Relaxed point defects in MoN4Si2 (P63/mmc)

Each is one defect in a periodic cell, named by the atoms that it adds and removes. Nearby atoms may have rearranged, and its site needn't be the most stable one. Unless it was free, the lattice is the bulk crystal's, which may come from another functional.

One N vacancy (Mo18N71Si36, net moment 1 μB), relaxed in r2SCAN:
125
Lattice="-4.342 -7.5206 0 -8.6841 0 0 0 0 -20.1382" pbc="T T T"
N -11.602 -6.672 -18.562
N -8.684 -6.684 -18.626
N -5.767 -6.672 -18.562
N -10.131 -4.178 -18.623
N -7.237 -4.178 -18.623
N -4.342 -4.205 -18.562
N -8.684 -1.672 -18.623
N -5.79 -1.672 -18.626
N -2.894 -1.672 -18.626
Si -10.133 -5.847 -18.129
Si -7.235 -5.847 -18.129
Si -8.684 -3.343 -18.132
Si -5.791 -3.345 -18.129
Si -2.893 -3.345 -18.129
Si -7.239 -0.836 -18.129
Si -4.342 -0.836 -18.131
Si -1.445 -0.836 -18.129
Si -4.342 -5.849 -17.913
N -10.128 -5.844 -16.394
N -7.24 -5.844 -16.394
N -8.684 -3.343 -16.396
N -5.796 -3.343 -16.394
N -2.888 -3.343 -16.394
N -7.24 -0.841 -16.394
N -4.342 -0.836 -16.398
N -1.444 -0.841 -16.394
Mo -10.139 -7.516 -15.157
Mo -7.229 -7.516 -15.157
Mo -11.569 -5.008 -15.165
Mo -8.684 -5.014 -15.153
Mo -5.8 -5.008 -15.165
Mo -7.236 -2.507 -15.153
Mo -4.342 -2.516 -15.157
Mo -1.448 -2.507 -15.153
Mo -8.684 -0.012 -15.165
N -10.135 -5.849 -13.908
N -7.234 -5.849 -13.908
N -4.342 -5.849 -13.949
N -8.684 -3.343 -13.909
N -5.788 -3.345 -13.908
N -2.896 -3.345 -13.908
N -7.239 -0.833 -13.908
N -4.342 -0.836 -13.917
N -1.445 -0.833 -13.908
Si -10.133 -5.849 -12.174
Si -7.235 -5.849 -12.174
Si -4.342 -5.849 -12.209
Si -8.684 -3.343 -12.174
Si -5.789 -3.344 -12.174
Si -2.895 -3.344 -12.174
Si -7.237 -0.835 -12.174
Si -4.342 -0.836 -12.18
Si -1.447 -0.835 -12.174
N -11.583 -6.683 -11.692
N -8.684 -6.686 -11.684
N -5.785 -6.683 -11.692
N -10.131 -4.178 -11.681
N -7.237 -4.178 -11.681
N -4.342 -4.183 -11.692
N -8.684 -1.671 -11.681
N -5.789 -1.671 -11.684
N -2.895 -1.671 -11.684
N -10.131 -5.849 -8.545
N -7.237 -5.849 -8.545
N -4.342 -5.849 -8.544
N -8.684 -3.343 -8.544
N -5.789 -3.342 -8.545
N -2.895 -3.342 -8.545
N -7.237 -0.836 -8.545
N -4.342 -0.836 -8.544
N -1.447 -0.836 -8.545
Si -11.579 -6.685 -8.052
Si -8.684 -6.685 -8.052
Si -5.789 -6.685 -8.052
Si -10.131 -4.178 -8.052
Si -7.237 -4.178 -8.052
Si -4.342 -4.178 -8.052
Si -8.684 -1.671 -8.052
Si -5.789 -1.671 -8.052
Si -2.895 -1.671 -8.052
N -11.579 -6.685 -6.316
N -8.684 -6.685 -6.316
N -5.79 -6.685 -6.316
N -10.131 -4.178 -6.316
N -7.237 -4.178 -6.316
N -4.342 -4.178 -6.316
N -8.684 -1.671 -6.316
N -5.79 -1.671 -6.316
N -2.895 -1.671 -6.316
Mo -8.684 -5.014 -5.071
Mo -5.789 -5.014 -5.072
Mo -2.895 -5.014 -5.072
Mo -7.237 -2.507 -5.071
Mo -4.342 -2.507 -5.072
Mo -1.447 -2.507 -5.071
Mo -5.789 0 -5.072
Mo -2.895 0 -5.072
Mo 0 0 -5.072
N -11.578 -6.685 -3.828
N -8.684 -6.685 -3.827
N -5.79 -6.685 -3.828
N -10.132 -4.178 -3.827
N -7.237 -4.178 -3.827
N -4.342 -4.177 -3.828
N -8.684 -1.671 -3.827
N -5.789 -1.671 -3.827
N -2.895 -1.671 -3.827
Si -11.58 -6.685 -2.092
Si -8.684 -6.685 -2.092
Si -5.788 -6.685 -2.092
Si -10.132 -4.178 -2.091
Si -7.236 -4.178 -2.091
Si -4.342 -4.179 -2.092
Si -8.684 -1.671 -2.091
Si -5.789 -1.671 -2.092
Si -2.895 -1.671 -2.092
N -10.132 -5.85 -1.598
N -7.237 -5.85 -1.598
N -4.342 -5.849 -1.604
N -8.684 -3.343 -1.599
N -5.789 -3.342 -1.598
N -2.895 -3.342 -1.598
N -7.236 -0.835 -1.598
N -4.342 -0.836 -1.599
N -1.448 -0.835 -1.598
